Relaxed structures: I4mm BaSrTi2O6(110) [perovskite (100)] on Pnma Sr2Sn(001)

3 cells of BaSrTi2O6(110) on 2 of Sr2Sn(001), with [1-11] along [010]; the film is strained by +0.0% and −4.3% in the plane and +2.8% along its normal. The learned potential PET-MAD placed the film on the substrate, for up to three pairs of terminations. DFT then relaxed up to 6 Å on each side of the interface, with the rest of the substrate held and the rest of the film rigid, and the same atoms of each slab alone.

The interface (15 Ba, 90 O, 20 Sn, 55 Sr and 30 Ti atoms), relaxed in r2SCAN+rVV10:
210
Lattice="5.3505 0 0 0 16.7763 0 0 0 57.6" pbc="T T F"
Sr 4.013 3.938 7.07
Sr 4.013 12.326 7.07
Sn 1.337 2.15 7.811
Sr 1.33 7.216 7.784
Sn 1.337 10.538 7.811
Sr 1.33 15.604 7.784
Sr 4.01 1.193 9.484
Sr 4.01 9.581 9.484
Sn 4.008 6.256 9.701
Sn 4.008 14.644 9.701
Sr 1.336 4.05 10.556
Sr 1.336 12.438 10.556
Sr 1.338 8.209 11.922
Sr 1.338 16.598 11.922
Sn 4.013 2.107 12.669
Sn 4.013 10.495 12.669
Sr 4.013 5.503 13.004
Sr 4.013 13.891 13.004
Sr 1.338 2.885 14.49
Sr 1.338 11.273 14.49
Sn 1.338 6.281 14.824
Sn 1.338 14.669 14.824
Sr 4.013 0.179 15.571
Sr 4.013 8.567 15.571
Sr 4.013 4.373 16.961
Sr 4.013 12.761 16.961
Sn 1.338 2.087 17.708
Sn 1.338 10.475 17.708
Sr 1.338 7.079 18.043
Sr 1.338 15.467 18.043
Sr 4.013 1.309 19.529
Sr 4.013 9.697 19.529
Sn 4.013 6.301 19.863
Sn 4.013 14.689 19.863
Sr 1.338 4.015 20.61
Sr 1.338 12.403 20.61
Sr 1.338 8.209 22
Sr 1.338 16.598 22
Sn 4.013 2.107 22.747
Sn 4.013 10.495 22.747
Sr 4.013 5.503 23.082
Sr 4.013 13.891 23.082
Sr 1.338 2.885 24.567
Sr 1.338 11.273 24.567
Sn 1.338 6.281 24.902
Sn 1.338 14.669 24.902
Sr 4.013 0.179 25.649
Sr 4.013 8.567 25.649
Sr 4.151 12.636 27.047
Sr 3.878 4.254 27.063
Sn 1.562 10.438 27.746
Sn 1.108 2.064 27.764
Sr 1.426 7.104 28.063
Sr 1.253 15.498 28.053
Sn 3.959 14.78 29.648
Sn 4.074 6.427 29.668
Sr 2.843 1.013 30.54
Sr 0.256 3.83 30.604
Sr 5.186 9.428 30.551
Sr 2.373 12.213 30.556
O 3.849 10.904 32.049
O 4.155 2.45 32.062
O 1.494 2.408 32.171
O 1.334 8.073 32.224
O 1.178 10.781 32.188
O 1.395 16.473 32.249
O 1.414 5.18 32.377
Ti 0.018 6.664 32.378
O 1.299 13.57 32.391
Ti 2.656 15.034 32.392
O 4.058 8.221 32.532
O 4.063 16.515 32.514
Ti 0.054 1.03 32.576
Ti 2.762 3.895 32.603
O 4.157 5.104 32.593
Ti 2.618 9.426 32.581
Ti 5.251 12.28 32.597
O 3.978 13.601 32.62
O 0.069 1.183 34.395
O 2.668 3.753 34.432
O 0.029 6.68 34.425
Ba 2.686 6.654 34.411
O 2.567 9.517 34.405
O 5.325 12.055 34.42
Sr 5.317 15.036 34.429
O 2.616 15.063 34.428
Ba 2.711 1.032 34.483
Ba 2.619 12.263 34.499
Sr 0.039 3.923 34.562
Sr 5.309 9.388 34.557
O 1.351 5.247 36.436
O 4.015 5.241 36.415
Ti 5.345 6.657 36.44
O 1.331 8.055 36.448
O 3.993 8.054 36.421
O 1.297 13.636 36.419
O 3.99 13.62 36.413
Ti 2.661 15.045 36.426
O 4.034 16.43 36.408
Ti 0.008 1.066 36.546
O 4.021 2.449 36.452
O 1.347 2.451 36.496
Ti 2.677 3.851 36.535
O 3.992 10.829 36.454
O 1.331 10.851 36.513
Ti 5.329 12.237 36.535
O 1.347 16.464 36.454
Ti 2.653 9.455 36.551
Sr 2.664 1.103 38.425
Ba 5.338 3.873 38.434
Sr 2.664 6.695 38.425
Ba 5.338 9.465 38.434
Sr 2.664 12.287 38.425
Ba 5.338 15.057 38.434
O 5.327 1.044 38.493
O 2.672 3.817 38.495
O 5.327 6.636 38.493
O 2.672 9.409 38.495
O 5.327 12.228 38.493
O 2.672 15.001 38.495
Ti 5.335 1.125 40.42
Ti 2.66 3.921 40.424
Ti 5.335 6.717 40.42
Ti 2.66 9.513 40.424
Ti 5.335 12.309 40.42
Ti 2.66 15.105 40.424
O 1.344 2.398 40.496
O 4.009 2.411 40.512
O 1.325 5.199 40.497
O 4.029 5.186 40.515
O 1.344 7.99 40.496
O 4.009 8.003 40.512
O 1.325 10.792 40.497
O 4.029 10.778 40.515
O 1.344 13.583 40.496
O 4.009 13.595 40.512
O 1.325 16.384 40.497
O 4.029 16.37 40.515
Ba 2.663 1.077 42.49
O 2.652 3.84 42.549
Sr 5.339 3.899 42.48
Ba 2.663 6.669 42.49
O 2.652 9.432 42.549
Sr 5.339 9.491 42.48
Ba 2.663 12.261 42.49
O 2.652 15.024 42.549
Sr 5.339 15.083 42.48
O 5.348 1.02 42.551
O 5.348 6.612 42.551
O 5.348 12.205 42.551
Ti 5.335 1.125 44.479
Ti 2.66 3.921 44.476
Ti 5.335 6.717 44.479
Ti 2.66 9.513 44.476
Ti 5.335 12.309 44.479
Ti 2.66 15.105 44.476
O 1.353 2.39 44.571
O 4 2.403 44.552
O 1.334 5.207 44.567
O 4.019 5.194 44.551
O 1.353 7.982 44.571
O 4 7.995 44.552
O 1.334 10.799 44.567
O 4.019 10.787 44.551
O 1.353 13.574 44.571
O 4 13.588 44.552
O 1.334 16.391 44.567
O 4.019 16.379 44.551
O 5.335 1.041 46.534
Sr 2.664 1.077 46.499
O 2.671 3.812 46.533
Ba 5.342 3.853 46.503
O 5.335 6.633 46.534
Sr 2.664 6.669 46.499
O 2.671 9.404 46.533
Ba 5.342 9.446 46.503
O 5.335 12.225 46.534
Sr 2.664 12.261 46.499
O 2.671 14.997 46.533
Ba 5.342 15.038 46.503
Ti 5.34 1.052 48.55
O 1.333 5.235 48.537
O 4.003 5.233 48.54
Ti 5.34 6.644 48.55
O 1.333 10.827 48.537
O 4.003 10.825 48.54
Ti 5.34 12.236 48.55
O 1.333 16.419 48.537
O 4.003 16.418 48.54
O 1.332 2.434 48.559
O 4.002 2.433 48.562
Ti 2.666 3.85 48.551
O 1.332 8.026 48.559
O 4.002 8.026 48.562
Ti 2.666 9.442 48.551
O 1.332 13.618 48.559
O 4.002 13.618 48.562
Ti 2.666 15.034 48.551
Sr 5.342 3.867 50.259
Sr 5.342 9.459 50.259
Sr 5.342 15.051 50.259
O 5.343 1.004 50.501
Ba 2.667 1.054 50.535
O 2.668 3.845 50.502
Ba 2.667 6.646 50.535
O 5.343 6.596 50.501
O 2.668 9.437 50.502
Ba 2.667 12.238 50.535
O 5.343 12.188 50.501
O 2.668 15.029 50.502

The strained slab of I4mm BaSrTi2O6(110) [perovskite (100)] alone (15 Ba, 90 O, 15 Sr and 30 Ti atoms), relaxed in r2SCAN+rVV10:
150
Lattice="5.3505 0 0 0 16.7763 0 0 0 32" pbc="T T F"
O 1.32 2.401 6.978
O 4.011 2.402 6.982
O 1.313 5.171 6.989
O 4.016 5.171 6.993
O 1.32 7.993 6.978
O 4.011 7.994 6.982
O 1.313 10.763 6.989
O 4.016 10.763 6.993
O 1.319 13.585 6.978
O 4.011 13.586 6.981
O 1.313 16.355 6.989
O 4.016 16.355 6.993
Ti 5.34 1.119 7.095
Ti 2.664 3.908 7.095
Ti 5.34 6.711 7.095
Ti 2.663 9.501 7.095
Ti 5.34 12.303 7.095
Ti 2.664 15.093 7.095
Sr 5.339 3.872 8.839
Sr 5.338 9.464 8.839
Sr 5.339 15.057 8.839
Ba 2.665 1.06 8.919
Ba 2.665 6.652 8.919
Ba 2.665 12.245 8.919
O 5.343 1.038 8.973
O 2.661 3.833 8.978
O 5.343 6.63 8.973
O 2.661 9.425 8.978
O 5.343 12.222 8.973
O 2.661 15.017 8.978
Ti 5.338 1.085 11.003
O 1.336 2.425 10.988
O 3.999 2.427 10.979
Ti 2.664 3.881 10.995
O 1.333 5.234 10.982
O 4.003 5.231 10.973
Ti 5.338 6.677 11.003
O 1.336 8.018 10.988
O 3.999 8.02 10.979
Ti 2.664 9.473 10.995
O 1.333 10.826 10.983
O 4.003 10.823 10.973
Ti 5.338 12.269 11.003
O 1.335 13.61 10.988
O 3.999 13.611 10.979
Ti 2.664 15.065 10.996
O 1.333 16.419 10.983
O 4.003 16.416 10.973
Sr 2.665 1.099 12.925
Ba 5.34 3.869 12.935
Sr 2.665 6.691 12.925
Ba 5.34 9.461 12.935
Sr 2.665 12.283 12.925
Ba 5.34 15.053 12.935
O 5.329 1.04 12.994
O 2.674 3.813 12.995
O 5.329 6.632 12.994
O 2.674 9.405 12.995
O 5.329 12.224 12.994
O 2.674 14.997 12.995
Ti 5.337 1.121 14.92
Ti 2.662 3.917 14.924
Ti 5.337 6.713 14.92
Ti 2.662 9.509 14.924
Ti 5.337 12.305 14.92
Ti 2.662 15.101 14.924
O 1.346 2.394 14.996
O 4.01 2.407 15.012
O 1.327 5.196 14.997
O 4.03 5.182 15.015
O 1.346 7.987 14.996
O 4.01 7.999 15.012
O 1.327 10.788 14.997
O 4.03 10.774 15.015
O 1.346 13.579 14.996
O 4.01 13.591 15.012
O 1.327 16.38 14.997
O 4.03 16.366 15.015
Ba 2.665 1.073 16.99
O 2.654 3.836 17.049
Sr 5.34 3.895 16.98
Ba 2.665 6.665 16.99
O 2.654 9.428 17.049
Sr 5.34 9.487 16.98
Ba 2.665 12.257 16.99
O 2.654 15.02 17.049
Sr 5.34 15.079 16.98
O 5.349 1.016 17.051
O 5.349 6.609 17.051
O 5.349 12.201 17.051
Ti 5.337 1.121 18.98
Ti 2.661 3.917 18.976
Ti 5.337 6.713 18.98
Ti 2.661 9.509 18.976
Ti 5.337 12.305 18.98
Ti 2.661 15.101 18.976
O 1.355 2.386 19.071
O 4.002 2.399 19.052
O 1.335 5.203 19.067
O 4.021 5.191 19.051
O 1.355 7.978 19.071
O 4.002 7.992 19.052
O 1.335 10.795 19.067
O 4.021 10.783 19.051
O 1.355 13.57 19.071
O 4.002 13.584 19.052
O 1.335 16.387 19.067
O 4.021 16.375 19.051
O 5.336 1.037 21.034
Sr 2.666 1.073 20.999
O 2.673 3.808 21.033
Ba 5.343 3.85 21.003
O 5.336 6.629 21.034
Sr 2.666 6.665 20.999
O 2.673 9.401 21.033
Ba 5.343 9.442 21.003
O 5.336 12.221 21.034
Sr 2.666 12.257 20.999
O 2.673 14.993 21.033
Ba 5.343 15.034 21.003
Ti 5.341 1.048 23.05
O 1.335 5.231 23.037
O 4.004 5.229 23.04
Ti 5.341 6.641 23.05
O 1.335 10.823 23.037
O 4.004 10.822 23.04
Ti 5.341 12.233 23.05
O 1.335 16.416 23.037
O 4.004 16.414 23.04
O 1.333 2.43 23.059
O 4.003 2.43 23.062
Ti 2.667 3.846 23.051
O 1.333 8.022 23.059
O 4.003 8.022 23.062
Ti 2.667 9.438 23.051
O 1.333 13.614 23.059
O 4.003 13.614 23.062
Ti 2.667 15.031 23.051
Sr 5.343 3.863 24.759
Sr 5.343 9.455 24.759
Sr 5.343 15.047 24.759
O 5.344 1 25.001
Ba 2.669 1.05 25.036
O 2.669 3.841 25.002
Ba 2.669 6.642 25.036
O 5.344 6.592 25.001
O 2.669 9.433 25.002
Ba 2.669 12.235 25.036
O 5.344 12.184 25.001
O 2.669 15.025 25.002

The interface (15 Ba, 90 O, 20 Sn, 55 Sr and 30 Ti atoms), relaxed in r2SCAN+rVV10:
210
Lattice="5.3505 0 0 0 16.7763 0 0 0 57.6" pbc="T T F"
Sr 4.013 3.938 6.717
Sr 4.013 12.326 6.717
Sr 1.33 7.216 7.431
Sr 1.33 15.604 7.431
Sn 1.337 2.15 7.458
Sn 1.337 10.538 7.458
Sr 4.01 1.193 9.13
Sr 4.01 9.581 9.13
Sn 4.008 6.256 9.348
Sn 4.008 14.644 9.348
Sr 1.336 4.05 10.203
Sr 1.336 12.438 10.203
Sr 1.338 8.209 11.569
Sr 1.338 16.598 11.569
Sn 4.013 2.107 12.316
Sn 4.013 10.495 12.316
Sr 4.013 5.503 12.65
Sr 4.013 13.891 12.65
Sr 1.338 2.885 14.136
Sr 1.338 11.273 14.136
Sn 1.338 6.281 14.471
Sn 1.338 14.669 14.471
Sr 4.013 0.179 15.218
Sr 4.013 8.567 15.218
Sr 4.013 4.373 16.608
Sr 4.013 12.761 16.608
Sn 1.338 2.087 17.355
Sn 1.338 10.475 17.355
Sr 1.338 7.079 17.689
Sr 1.338 15.467 17.689
Sr 4.013 1.309 19.175
Sr 4.013 9.697 19.175
Sn 4.013 6.301 19.51
Sn 4.013 14.689 19.51
Sr 1.338 4.015 20.257
Sr 1.338 12.403 20.257
Sr 1.338 8.209 21.646
Sr 1.338 16.598 21.646
Sn 4.013 2.107 22.394
Sn 4.013 10.495 22.394
Sr 4.013 5.503 22.728
Sr 4.013 13.891 22.728
Sr 1.338 2.885 24.214
Sr 1.338 11.273 24.214
Sn 1.338 6.281 24.548
Sn 1.338 14.669 24.548
Sr 4.013 0.179 25.295
Sr 4.013 8.567 25.295
Sr 4.014 12.745 26.646
Sr 4.016 4.388 26.713
Sn 1.341 2.05 27.443
Sn 1.34 10.578 27.56
Sr 1.34 15.563 27.63
Sr 1.34 7.157 27.904
Sr 4.018 1.091 29.372
Sr 4.016 9.776 29.376
Sn 4.015 14.688 29.358
Sn 4.016 6.164 29.628
Sr 1.341 3.915 30.121
Sr 1.341 13.211 30.251
Ba 1.35 0.069 32.555
O 1.347 3.014 32.578
O 1.347 13.932 32.621
O 4.027 0.33 32.673
Ba 1.353 5.888 32.741
O 4.028 11.122 32.742
Ba 1.352 11.105 32.828
O 4.03 5.688 32.921
O 1.349 8.502 32.881
Sr 4.025 14.043 32.884
Sr 4.026 3.015 32.993
Sr 4.028 8.391 33.022
Ti 4.026 0.144 34.549
Ti 1.352 14.071 34.624
O 0.015 15.483 34.568
O 2.685 15.483 34.563
O 0.031 1.512 34.683
O 2.67 1.514 34.678
Ti 1.352 2.92 34.671
Ti 4.027 5.687 34.749
Ti 4.027 11.268 34.684
O 0.014 12.672 34.687
O 2.689 12.674 34.682
O 0.028 4.283 34.774
O 2.673 4.284 34.768
O 0.022 7.087 34.823
O 2.683 7.089 34.816
Ti 1.353 8.482 34.78
O 0.021 9.896 34.813
O 2.683 9.895 34.809
Sr 1.347 0.149 36.699
O 4.019 0.085 36.736
O 1.356 2.855 36.75
O 1.356 14.098 36.701
Ba 4.027 14.122 36.72
Ba 4.027 2.884 36.765
Sr 1.349 5.702 36.779
O 4.019 5.662 36.804
O 1.357 8.48 36.802
Ba 4.028 8.507 36.802
Sr 1.348 11.331 36.765
O 4.019 11.308 36.768
Ti 4.022 0.172 38.698
Ti 1.347 2.969 38.701
Ti 4.022 5.764 38.698
Ti 1.347 8.561 38.701
Ti 4.022 11.357 38.698
Ti 1.347 14.153 38.701
O 0.031 1.446 38.773
O 2.696 1.459 38.789
O 0.012 4.247 38.774
O 2.716 4.234 38.793
O 0.031 7.038 38.773
O 2.696 7.051 38.789
O 0.012 9.839 38.774
O 2.716 9.826 38.793
O 0.031 12.63 38.773
O 2.696 12.643 38.789
O 0.012 15.431 38.774
O 2.716 15.418 38.793
Ba 1.35 0.124 40.767
O 4.035 0.068 40.828
O 1.339 2.887 40.826
Sr 4.026 2.946 40.757
Ba 1.35 5.716 40.767
O 4.035 5.66 40.828
O 1.339 8.479 40.826
Sr 4.026 8.539 40.757
Ba 1.35 11.309 40.767
O 4.035 11.252 40.828
O 1.339 14.072 40.826
Sr 4.026 14.131 40.757
Ti 4.023 0.173 42.757
O 0.04 1.437 42.848
O 2.688 1.451 42.829
Ti 1.347 2.968 42.753
O 2.707 4.242 42.829
O 0.021 4.255 42.845
Ti 4.023 5.765 42.757
O 0.04 7.03 42.848
O 2.688 7.043 42.829
Ti 1.347 8.56 42.753
O 0.021 9.847 42.845
O 2.707 9.834 42.829
Ti 4.023 11.357 42.757
O 0.04 12.622 42.848
O 2.688 12.635 42.829
Ti 1.347 14.153 42.753
O 0.021 15.439 42.845
O 2.707 15.426 42.829
Sr 1.351 0.15 44.813
Ba 4.026 2.92 44.823
Sr 1.351 5.743 44.813
Ba 4.026 8.512 44.823
Sr 1.351 11.335 44.813
Ba 4.026 14.104 44.823
O 4.014 0.091 44.882
O 1.36 2.864 44.883
O 4.014 5.683 44.882
O 1.36 8.456 44.883
O 4.014 11.275 44.882
O 1.36 14.048 44.883
Ti 4.022 0.153 46.802
O 0.023 1.456 46.846
Ti 1.348 2.946 46.809
Ti 4.022 5.745 46.802
O 0.023 7.048 46.846
Ti 1.348 8.539 46.809
Ti 4.022 11.337 46.802
O 0.023 12.64 46.846
Ti 1.348 14.131 46.809
O 2.685 1.458 46.855
O 0.01 4.255 46.861
O 2.701 4.252 46.874
O 2.685 7.05 46.855
O 0.01 9.848 46.861
O 2.701 9.844 46.874
O 2.685 12.642 46.855
O 0.01 15.44 46.861
O 2.701 15.436 46.874
Ba 1.352 0.11 48.899
O 4.031 0.085 48.867
O 1.348 2.87 48.864
Ba 1.352 5.702 48.899
O 4.031 5.677 48.867
O 1.348 8.462 48.864
Ba 1.352 11.294 48.899
O 4.031 11.269 48.867
O 1.348 14.055 48.864
Sr 4.025 2.932 48.966
Sr 4.025 8.524 48.966
Sr 4.025 14.116 48.966
Ti 4.027 0.163 50.733
Ti 1.351 2.949 50.73
Ti 4.027 5.755 50.733
Ti 1.351 8.541 50.73
Ti 4.027 11.347 50.733
Ti 1.351 14.133 50.73
O 0.01 1.44 50.879
O 2.697 1.44 50.87
O 2.705 4.211 50.855
O 5.349 4.209 50.857
O 0.01 7.032 50.879
O 2.697 7.033 50.87
O 2.705 9.803 50.855
O 5.349 9.801 50.857
O 0.01 12.624 50.879
O 2.697 12.625 50.87
O 2.705 15.396 50.855
O 5.349 15.393 50.857

The strained slab of I4mm BaSrTi2O6(110) [perovskite (100)] alone (15 Ba, 90 O, 15 Sr and 30 Ti atoms), relaxed in r2SCAN+rVV10:
150
Lattice="5.3505 0 0 0 16.7763 0 0 0 32" pbc="T T F"
Ba 1.353 0.103 6.915
Ba 1.353 5.694 6.914
Ba 1.353 11.287 6.914
O 4.029 0.089 6.963
O 1.349 2.899 6.961
O 4.029 5.68 6.963
O 1.349 8.491 6.961
O 4.029 11.273 6.963
O 1.349 14.083 6.961
Sr 4.028 2.901 7.212
Sr 4.029 8.493 7.212
Sr 4.028 14.085 7.212
Ti 4.028 0.1 8.876
O 0.017 1.495 8.928
O 2.686 1.494 8.923
Ti 1.353 2.899 8.874
O 0.021 4.3 8.935
O 2.686 4.297 8.929
Ti 4.028 5.693 8.876
O 0.016 7.088 8.927
O 2.685 7.086 8.922
Ti 1.354 8.491 8.874
O 0.021 9.892 8.935
O 2.686 9.889 8.929
Ti 4.028 11.285 8.876
O 0.016 12.68 8.928
O 2.685 12.678 8.923
Ti 1.353 14.083 8.874
O 0.021 15.485 8.935
O 2.686 15.481 8.929
Sr 1.349 0.134 10.954
O 4.02 0.094 10.966
O 1.357 2.875 10.968
Ba 4.028 2.909 10.973
Sr 1.349 5.726 10.954
O 4.02 5.686 10.965
O 1.357 8.467 10.968
Ba 4.028 8.501 10.972
Sr 1.349 11.318 10.954
O 4.02 11.278 10.966
O 1.357 14.059 10.968
Ba 4.028 14.093 10.973
Ti 4.023 0.169 12.899
Ti 1.348 2.965 12.902
Ti 4.023 5.761 12.899
Ti 1.348 8.557 12.902
Ti 4.023 11.353 12.899
Ti 1.348 14.149 12.902
O 0.032 1.442 12.974
O 2.697 1.455 12.99
O 0.013 4.244 12.975
O 2.716 4.23 12.994
O 0.032 7.035 12.974
O 2.697 7.047 12.99
O 0.013 9.836 12.975
O 2.716 9.822 12.994
O 0.032 12.627 12.974
O 2.697 12.639 12.99
O 0.013 15.428 12.975
O 2.716 15.414 12.994
Ba 1.351 0.121 14.968
O 4.036 0.065 15.029
O 1.34 2.884 15.027
Sr 4.027 2.943 14.958
Ba 1.351 5.713 14.968
O 4.036 5.657 15.029
O 1.34 8.476 15.027
Sr 4.027 8.535 14.958
O 4.036 11.249 15.029
Ba 1.351 11.305 14.968
O 1.34 14.068 15.027
Sr 4.027 14.127 14.958
Ti 4.023 0.169 16.958
O 0.041 1.434 17.049
O 2.688 1.448 17.03
Ti 1.348 2.965 16.954
O 2.707 4.239 17.03
O 0.022 4.251 17.046
Ti 4.023 5.761 16.958
O 0.041 7.026 17.049
O 2.688 7.04 17.03
Ti 1.348 8.557 16.954
O 0.022 9.844 17.046
O 2.707 9.831 17.03
Ti 4.023 11.354 16.958
O 0.041 12.618 17.049
O 2.688 12.632 17.03
Ti 1.348 14.149 16.954
O 0.022 15.436 17.046
O 2.707 15.423 17.03
Sr 1.352 0.147 19.014
Ba 4.026 2.917 19.023
Sr 1.352 5.739 19.014
Ba 4.026 8.509 19.023
Sr 1.352 11.331 19.014
Ba 4.026 14.101 19.023
O 4.015 0.088 19.082
O 1.36 2.861 19.084
O 4.015 5.68 19.082
O 1.36 8.453 19.084
O 4.015 11.272 19.082
O 1.36 14.045 19.084
Ti 4.023 0.15 21.003
O 0.024 1.453 21.047
Ti 1.349 2.943 21.009
Ti 4.023 5.742 21.003
O 0.024 7.045 21.047
Ti 1.349 8.535 21.009
Ti 4.023 11.334 21.003
O 0.024 12.637 21.047
Ti 1.349 14.127 21.009
O 2.686 1.455 21.056
O 2.702 4.248 21.075
O 0.011 4.252 21.062
O 2.686 7.047 21.056
O 0.011 9.844 21.062
O 2.702 9.841 21.075
O 2.686 12.639 21.056
O 0.011 15.436 21.062
O 2.702 15.433 21.075
Ba 1.353 0.106 23.1
O 4.031 0.081 23.068
O 1.349 2.867 23.064
Ba 1.353 5.699 23.1
O 4.031 5.673 23.068
O 1.349 8.459 23.064
Ba 1.353 11.291 23.1
O 4.031 11.265 23.068
O 1.349 14.051 23.064
Sr 4.026 2.929 23.167
Sr 4.026 8.521 23.167
Sr 4.026 14.113 23.167
Ti 4.028 0.159 24.934
Ti 1.351 2.946 24.931
Ti 4.028 5.751 24.934
Ti 1.351 8.538 24.931
Ti 4.028 11.343 24.934
Ti 1.351 14.13 24.931
O 0.011 1.436 25.08
O 2.698 1.437 25.071
O 0 4.206 25.058
O 2.706 4.208 25.056
O 0.011 7.028 25.08
O 2.698 7.029 25.071
O 0 9.798 25.058
O 2.706 9.8 25.056
O 0.011 12.62 25.08
O 2.698 12.621 25.071
O 0 15.39 25.058
O 2.706 15.392 25.056
